Relaxed crystal structures

TiWO5 (C2/m), relaxed in r2SCAN+U:
{"group": "I2/m", "cell": {"a": 12.695, "b": 3.768, "c": 7.604, "beta": 90.56}, "sites": [["Ti", "4i", 0.1606, 0, 0.2755], ["W", "4i", 0.1373, 0, 0.765], ["O", "4i", 1.0007, 0, 0.2477], ["O", "4i", 0.3152, 0, 0.2543], ["O", "4i", 0.3206, 0, 0.7503], ["O", "4i", 0.1517, 0, 0.9966], ["O", "4i", 0.1518, 0, 0.5097]]}

Ti2W3O13 (C2221), relaxed in r2SCAN+U:
{"group": "C222_1", "cell": {"a": 5.302, "b": 33.288, "c": 5.301}, "sites": [["Ti", "4a", 0.2415, 0, 0], ["Ti", "4b", 0, 0.4283, 0.25], ["W", "4b", 0, 0.0796, 0.25], ["W", "4b", 0, 0.1977, 0.25], ["W", "4b", 0, 0.3153, 0.25], ["O", "4b", 0, 0.0126, 0.25], ["O", "4b", 0, 0.1329, 0.25], ["O", "4b", 0, 0.2504, 0.25], ["O", "4b", 0, 0.3681, 0.25], ["O", "4b", 0, 0.4867, 0.25], ["O", "8c", 0.2376, 0.0614, -0.0015], ["O", "8c", 0.2546, 0.0759, 0.4907], ["O", "8c", 0.2808, 0.1911, 0.0298], ["O", "8c", 0.2198, 0.1915, 0.5308]]}

Ti2W3O13 (C2221), relaxed in r2SCAN+U:
{"group": "C222_1", "cell": {"a": 5.3, "b": 34.146, "c": 5.3}, "sites": [["Ti", "4a", 0.2499, 0, 0], ["Ti", "4b", 0, 0.3066, 0.25], ["W", "4b", 0, 0.0776, 0.25], ["W", "4b", 0, 0.1983, 0.25], ["W", "4b", 0, 0.4225, 0.25], ["O", "4b", 0, 0.0124, 0.25], ["O", "4b", 0, 0.1276, 0.25], ["O", "4b", 0, 0.2504, 0.25], ["O", "4b", 0, 0.3724, 0.25], ["O", "4b", 0, 0.4874, 0.25], ["O", "8c", 0.2511, 0.0616, 0.0011], ["O", "8c", 0.249, 0.0716, 0.5012], ["O", "8c", 0.2462, 0.1879, 0.0038], ["O", "8c", 0.2464, 0.1883, 0.4964]]}

TiWO5 (Pnma), relaxed in r2SCAN+U:
{"group": "Pnma", "cell": {"a": 12.041, "b": 5.577, "c": 7.005}, "sites": [["Ti", "4c", 0.0508, 0.25, 0.1385], ["W", "4c", 0.1554, 0.75, 0.4688], ["O", "4a", 0, 0, 0], ["O", "8d", 0.1206, 0.008, 0.3368], ["O", "4c", 0.9197, 0.25, 0.3121], ["O", "4c", 0.1988, 0.25, 0.0162]]}

Ti4W6O25 (Cmcm), relaxed in r2SCAN+U:
{"group": "Cmcm", "cell": {"a": 6.902, "b": 12.414, "c": 27.957}, "sites": [["W", "4c", 0, 0.0975, 0.25], ["Ti", "8f", 0, 0.0925, 0.0497], ["Ti", "8f", 0, 0.0929, 0.6491], ["W", "8f", 0, 0.3068, 0.1494], ["W", "8f", 0, 0.3066, 0.5497], ["W", "4c", 0, 0.6961, 0.25], ["O", "4a", 0, 0, 0], ["O", "8f", 0, 0.0004, 0.0993], ["O", "8f", 0, 1.0011, 0.1984], ["O", "8f", 0, 0.2245, 0.0017], ["O", "8f", 0, 0.2234, 0.0986], ["O", "8f", 0, 0.2258, 0.2021], ["O", "8f", 0, 0.2246, 0.6011], ["O", "8f", 0, 0.2217, 0.6984], ["O", "8g", 0.2945, 0.1092, 0.25], ["O", "16h", 0.2875, 0.111, 0.0497], ["O", "16h", 0.2898, 0.1104, 0.6489]]}

TiWO5 (Pnma), relaxed in r2SCANh:
{"group": "Pnma", "cell": {"a": 11.995, "b": 5.553, "c": 6.981}, "sites": [["Ti", "4c", 0.0508, 0.25, 0.138], ["W", "4c", 0.1554, 0.75, 0.4691], ["O", "4a", 0, 0, 0], ["O", "8d", 0.1208, 0.0078, 0.3369], ["O", "4c", 0.9201, 0.25, 0.3123], ["O", "4c", 0.1988, 0.25, 0.017]]}

TiWO5 (Cmcm), relaxed in r2SCAN+U:
{"group": "Cmcm", "cell": {"a": 6.847, "b": 12.418, "c": 5.577}, "sites": [["Ti", "4c", 0, 0.0922, 0.25], ["W", "4c", 0, 0.6943, 0.25], ["O", "4a", 0, 0, 0], ["O", "8f", 0, 0.2239, 0.0078], ["O", "8g", 0.2876, 0.1107, 0.25]]}

Ti4W6O25 (Cmc21), relaxed in r2SCAN+U:
{"group": "Cmc2_1", "cell": {"a": 6.904, "b": 12.369, "c": 27.875}, "sites": [["W", "4a", 0, 0.0978, 0.25], ["Ti", "4a", 0, 0.0921, 0.0498], ["Ti", "4a", 0, 0.0929, 0.4505], ["Ti", "4a", 0, 0.0929, 0.6492], ["Ti", "4a", 0, 0.0923, 0.851], ["W", "4a", 0, 0.3069, 0.1472], ["W", "4a", 0, 0.3072, 0.3486], ["W", "4a", 0, 0.3069, 0.5476], ["W", "4a", 0, 0.3036, 0.7481], ["W", "4a", 0, 0.3061, 0.9481], ["O", "4a", 0, 0.9898, 0.0039], ["O", "4a", 0, 0.992, 0.2021], ["O", "4a", 0, 0.9912, 0.4045], ["O", "4a", 0, 0.9901, 0.6032], ["O", "4a", 0, 0.9893, 0.8053], ["O", "4a", 0, 0.2152, 0.9966], ["O", "4a", 0, 0.2174, 0.1973], ["O", "4a", 0, 0.2152, 0.3966], ["O", "4a", 0, 0.2161, 0.5963], ["O", "4a", 0, 0.2124, 0.7969], ["O", "4a", 0, 0.2321, 0.0935], ["O", "4a", 0, 0.2347, 0.2933], ["O", "4a", 0, 0.2335, 0.4934], ["O", "4a", 0, 0.2303, 0.6937], ["O", "4a", 0, 0.2327, 0.8939], ["O", "8b", 0.2945, 0.1094, 0.2505], ["O", "8b", 0.2875, 0.1106, 0.0498], ["O", "8b", 0.2875, 0.1113, 0.4504], ["O", "8b", 0.2899, 0.1101, 0.649], ["O", "8b", 0.2897, 0.1099, 0.8512]]}

TiWO4 (P2/c), relaxed in r2SCAN+U:
{"group": "P2/c", "cell": {"a": 5.507, "b": 5.457, "c": 5.533, "beta": 118.07}, "sites": [["W", "2e", 0, 0.1406, 0.25], ["Ti", "2f", 0.5, 0.635, 0.25], ["O", "4g", 0.2127, 0.1346, 0.6771], ["O", "4g", 0.6965, 0.6267, 0.6608]]}

Ti4W6O25 (Cmcm), relaxed in r2SCAN:
{"group": "Cmcm", "cell": {"a": 6.874, "b": 12.433, "c": 27.927}, "sites": [["W", "4c", 0, 0.0927, 0.25], ["Ti", "8f", 0, 0.0922, 0.0498], ["Ti", "8f", 0, 0.0956, 0.648], ["W", "8f", 0, 0.3042, 0.15], ["W", "8f", 0, 0.3067, 0.5495], ["W", "4c", 0, 0.6947, 0.25], ["O", "4a", 0, 0, 0], ["O", "8f", 0, 0.0003, 0.0996], ["O", "8f", 0, 0.0003, 0.1998], ["O", "8f", 0, 0.2245, 0.0018], ["O", "8f", 0, 0.2224, 0.0987], ["O", "8f", 0, 0.2217, 0.2024], ["O", "8f", 0, 0.2251, 0.6011], ["O", "8f", 0, 0.2234, 0.6987], ["O", "8g", 0.2887, 0.1092, 0.25], ["O", "16h", 0.2874, 0.1106, 0.0495], ["O", "16h", 0.2902, 0.1124, 0.6499]]}

Ti4W6O25 (I-4), relaxed in r2SCAN+U:
{"group": "I-4", "cell": {"a": 15.421, "c": 3.779}, "sites": [["W", "2a", 0, 0, 0], ["W", "2c", 0, 0.5, 0.25], ["W", "8g", 0.2236, 0.1028, -0.0055], ["Ti", "8g", 0.1194, 0.3204, -0.0095], ["O", "2b", 0, 0, 0.5], ["O", "8g", 0.1194, 0.0508, -0.0029], ["O", "8g", 0.1782, 0.2123, -0.0036], ["O", "8g", 0.2796, -0.0127, -0.0001], ["O", "8g", 0.3475, 0.1583, -0.0053], ["O", "8g", 0.2548, 0.3928, -0.0041], ["O", "8g", 0.4447, 0.9215, 0.0081]]}

Ti4W6O25 (Cmmm), relaxed in r2SCAN+U:
{"group": "Cmmm", "cell": {"a": 63.037, "b": 3.776, "c": 3.793}, "sites": [["W", "4g", 0.0297, 0, 0], ["W", "4g", 0.0901, 0, 0], ["W", "4g", 0.152, 0, 0], ["Ti", "4g", 0.3066, 0, 0], ["Ti", "4h", 0.2691, 0, 0.5], ["O", "2a", 0, 0, 0], ["O", "4g", 0.0618, 0, 0], ["O", "4g", 0.1241, 0, 0], ["O", "4g", 0.1861, 0, 0], ["O", "4g", 0.4691, 0, 0], ["O", "4g", 0.4065, 0, 0], ["O", "4g", 0.3399, 0, 0], ["O", "4g", 0.2757, 0, 0], ["O", "4h", 0.0305, 0, 0.5], ["O", "4h", 0.0926, 0, 0.5], ["O", "4h", 0.154, 0, 0.5], ["O", "4h", 0.3005, 0, 0.5], ["O", "4h", 0.2375, 0, 0.5]]}
